Relaxed crystal structures

Rb2Be2O3 (P21/c), relaxed in r2SCAN:
{"group": "P2_1/c", "cell": {"a": 4.943, "b": 8.681, "c": 6.48, "beta": 115.45}, "sites": [["Rb", "4e", 0.2247, 0.1526, 0.4311], ["Be", "4e", 0.3025, 0.5072, 0.5028], ["O", "2a", 0, 0, 0], ["O", "4e", 0.3937, 0.5535, 0.3073]]}

K2Cd2O3 (P21/c), relaxed in r2SCAN:
{"group": "P2_1/c", "cell": {"a": 6.423, "b": 6.63, "c": 6.767, "beta": 117.88}, "sites": [["K", "4e", 0.1598, 0.1547, 0.4118], ["Cd", "4e", 0.3385, 0.6262, 0.5772], ["O", "2a", 0, 0, 0], ["O", "4e", 0.3705, 0.5987, 0.2626]]}

Na2Ag2O3 (C2/m), relaxed in r2SCAN:
{"group": "C2/m", "cell": {"a": 13.085, "b": 5.974, "c": 6.386, "beta": 122.83}, "sites": [["Ag", "2a", 0, 0, 0], ["Ag", "2b", 0, 0.5, 0], ["Ag", "4e", 0.25, 0.25, 0], ["Na", "4h", 0, 0.2746, 0.5], ["Na", "4i", 0.2576, 0, 0.4746], ["O", "8j", 0.0822, 0.2473, 0.2519], ["O", "4i", 0.343, 0, 0.2487]]}

Na2Pd2O3 (P21/m), relaxed in r2SCAN:
{"group": "P2_1/m", "cell": {"a": 6.027, "b": 6.086, "c": 5.099, "beta": 102.56}, "sites": [["Pd", "2a", 0, 0, 0], ["Pd", "2e", 0.4943, 0.25, -0.0015], ["Na", "4f", 0.2459, 0.0015, 0.5517], ["O", "4f", 0.3428, -0.0053, 0.1484], ["O", "2e", 0.987, 0.25, 0.2714]]}

Li2Ag2O3 (P-1), relaxed in r2SCAN:
{"group": "P-1", "cell": {"a": 5.855, "b": 5.836, "c": 5.295, "alpha": 76.84, "beta": 97.39, "gamma": 94.88}, "sites": [["Ag", "1a", 0, 0, 0], ["Ag", "1c", 0, 0.5, 0], ["Ag", "2i", 0.5021, 0.2493, 0.0045], ["Li", "2i", 0.2099, 0.9172, 0.5192], ["Li", "2i", 0.3105, 0.342, 0.478], ["O", "2i", 0.0569, 0.196, 0.2924], ["O", "2i", 0.5345, 0.9399, 0.2714], ["O", "2i", 0.5566, 0.4543, 0.269]]}

Na2Ag2O3 (Pmma), relaxed in r2SCAN:
{"group": "Pmma", "cell": {"a": 5.885, "b": 6.486, "c": 5.522}, "sites": [["Na", "4g", 0, 0.2323, 0], ["Ag", "2c", 0, 0, 0.5], ["Ag", "2f", 0.25, 0.5, 0.4964], ["O", "2e", 0.25, 0, 0.2194], ["O", "4j", 0.0044, 0.5, 0.7415]]}

Na2Pd2O3 (P-1), relaxed in r2SCAN:
{"group": "P-1", "cell": {"a": 5.854, "b": 6.149, "c": 5.146, "alpha": 74.56, "beta": 82.34, "gamma": 89.88}, "sites": [["Pd", "1a", 0, 0, 0], ["Pd", "1c", 0, 0.5, 0], ["Pd", "2i", 0.5103, 0.2527, -0.0091], ["Na", "2i", 0.2594, 0.8934, 0.4749], ["Na", "2i", 0.2608, 0.3659, 0.4901], ["O", "2i", 0.0632, 0.198, 0.2424], ["O", "2i", 0.6584, 0.958, 0.1755], ["O", "2i", 0.6588, 0.4604, 0.179]]}

Li2Pd2O3 (P-1), relaxed in r2SCAN:
{"group": "P-1", "cell": {"a": 5.814, "b": 5.914, "c": 4.705, "alpha": 77.06, "beta": 86.06, "gamma": 90.43}, "sites": [["Pd", "1a", 0, 0, 0], ["Pd", "1c", 0, 0.5, 0], ["Pd", "2i", 0.5124, 0.2524, 0.9923], ["Li", "2i", 0.2118, 0.9058, 0.5011], ["Li", "2i", 0.2609, 0.3392, 0.5139], ["O", "2i", 0.0694, 0.2019, 0.2831], ["O", "2i", 0.6721, 0.9597, 0.1955], ["O", "2i", 0.6732, 0.4701, 0.2006]]}

Li2Pd2O3 (P-1), relaxed in r2SCAN:
{"group": "P-1", "cell": {"a": 6.715, "b": 5.889, "c": 4.672, "alpha": 77.19, "beta": 83, "gamma": 63.94}, "sites": [["Pd", "1a", 0, 0, 0], ["Pd", "1c", 0, 0.5, 0], ["Pd", "1d", 0.5, 0, 0], ["Pd", "1e", 0.5, 0.5, 0], ["Li", "2i", 0.2056, 0.7952, 0.5154], ["Li", "2i", 0.2411, 0.2128, 0.5343], ["O", "2i", 0.0683, 0.1663, 0.2877], ["O", "2i", 0.6849, 0.1244, 0.1755], ["O", "2i", 0.6868, 0.6253, 0.1848]]}
